Relaxed crystal structures

Sr4SnO6 (R-3c), relaxed in r2SCAN:
{"group": "R-3c", "cell": {"a": 9.895, "c": 12.044}, "sites": [["Sr", "6a", 0, 0, 0.25], ["Sr", "18e", 0.3597, 0, 0.25], ["Sn", "6b", 0, 0, 0], ["O", "36f", 0.0275, 0.1851, 0.3987]]}

Sn(TeO3)2 (Pa-3), relaxed in r2SCAN:
{"group": "Pa-3", "cell": {"a": 8.512}, "sites": [["Sn", "4a", 0, 0, 0], ["Te", "8c", 0.322, 0.322, 0.322], ["O", "24d", 0.4653, 0.4651, 0.2358]]}

SnAs2O7 (P21), relaxed in r2SCAN:
{"group": "P2_1", "cell": {"a": 5.066, "b": 8.275, "c": 7.439, "beta": 107.83}, "sites": [["Sn", "2a", 0.2164, 0.25, 0.2284], ["As", "2a", 0.7887, 0.4797, 0.4041], ["As", "2a", 0.5975, 0.0716, 0.9914], ["O", "2a", 0.3822, 0.0626, 0.1221], ["O", "2a", 0.8255, 0.2221, 0.0467], ["O", "2a", 0.7308, 0.888, 0.9874], ["O", "2a", 0.5939, 0.6202, 0.2419], ["O", "2a", 0.602, 0.3129, 0.4058], ["O", "2a", 0.0782, 0.4408, 0.3487], ["O", "2a", 0.8851, 0.5808, 0.6063]]}

SnAs2O7 (P21/c), relaxed in r2SCAN:
{"group": "P2_1/c", "cell": {"a": 5.163, "b": 13.094, "c": 9.681, "beta": 121.03}, "sites": [["Sn", "4e", 0.1446, 0.154, 0.3453], ["As", "4e", 0.2619, 0.6868, 0.5646], ["As", "4e", 0.3746, 0.016, 0.6918], ["O", "4e", 0.0498, 0.1801, 0.1167], ["O", "4e", 0.1416, 0.5304, 0.2484], ["O", "4e", 0.2009, 0.7468, 0.1926], ["O", "4e", 0.22, 0.1166, 0.5693], ["O", "4e", 0.3122, 0.5598, 0.6317], ["O", "4e", 0.4192, 0.2192, 0.9293], ["O", "4e", 0.485, 0.5731, 0.1101]]}

SnMo2O8 (P-3m1), relaxed in r2SCAN:
{"group": "P-3m1", "cell": {"a": 5.787, "c": 6.162}, "sites": [["Sn", "1a", 0, 0, 0], ["Mo", "2d", "1/3", "2/3", 0.2852], ["O", "2d", "1/3", "2/3", 0.5607], ["O", "6i", 0.1651, 0.8349, 0.1906]]}

SnAs2O7 (C2), relaxed in r2SCAN:
{"group": "C2", "cell": {"a": 6.894, "b": 8.21, "c": 4.843, "beta": 103.18}, "sites": [["Sn", "2a", 0, 0.339, 0], ["As", "4c", 0.2024, -0.0159, 0.4061], ["O", "2b", 0, 0.8897, 0.5], ["O", "4c", 0.3762, 0.0106, 0.7064], ["O", "4c", 0.1348, 0.1696, 0.2831], ["O", "4c", 0.2509, 0.8558, 0.1626]]}

Sn5O(AsO4)6 (R-3), relaxed in r2SCAN:
{"group": "R-3", "cell": {"a": 8.568, "c": 27.58}, "sites": [["Sn", "3a", 0, 0, 0], ["Sn", "6c", 0, 0, 0.1744], ["Sn", "6c", 0, 0, 0.4314], ["As", "18f", 0.291, 0.2615, 0.0905], ["O", "3b", 0, 0, 0.5], ["O", "18f", 0.1253, 0.2248, 0.1301], ["O", "18f", 0.2277, 0.134, 0.0408], ["O", "18f", 0.3791, 0.4814, 0.0719], ["O", "18f", 0.4477, 0.2279, 0.1159]]}

SnV2O7 (P21), relaxed in r2SCAN:
{"group": "P2_1", "cell": {"a": 5.179, "b": 8.273, "c": 7.865, "beta": 104.76}, "sites": [["Sn", "2a", 0.2203, 0.25, 0.2346], ["V", "2a", 0.7728, 0.4977, 0.3862], ["V", "2a", 0.5993, 0.0724, 0.9964], ["O", "2a", 0.3963, 0.0648, 0.1347], ["O", "2a", 0.8541, 0.2015, 0.072], ["O", "2a", 0.7113, 0.8852, 0.9712], ["O", "2a", 0.5846, 0.6238, 0.2198], ["O", "2a", 0.5812, 0.3331, 0.3878], ["O", "2a", 0.0572, 0.442, 0.3327], ["O", "2a", 0.8466, 0.6, 0.5788]]}

SnAs2O7 (P212121), relaxed in r2SCAN:
{"group": "P2_12_12_1", "cell": {"a": 8.423, "b": 8.306, "c": 8.673}, "sites": [["Sn", "4a", -0.0014, 1.0155, -0.0283], ["As", "4a", 0.3919, 0.3853, 0.4119], ["As", "4a", 0.6086, 0.6004, 0.6341], ["O", "4a", 0.5562, 0.429, 0.5287], ["O", "4a", 0.4081, 0.4778, 0.2452], ["O", "4a", 0.2323, 0.4504, 0.5038], ["O", "4a", 0.3968, 0.1873, 0.3902], ["O", "4a", 0.5504, 0.5734, 0.8149], ["O", "4a", 0.8031, 0.6216, 0.6189], ["O", "4a", 0.515, 0.7573, 0.5576]]}
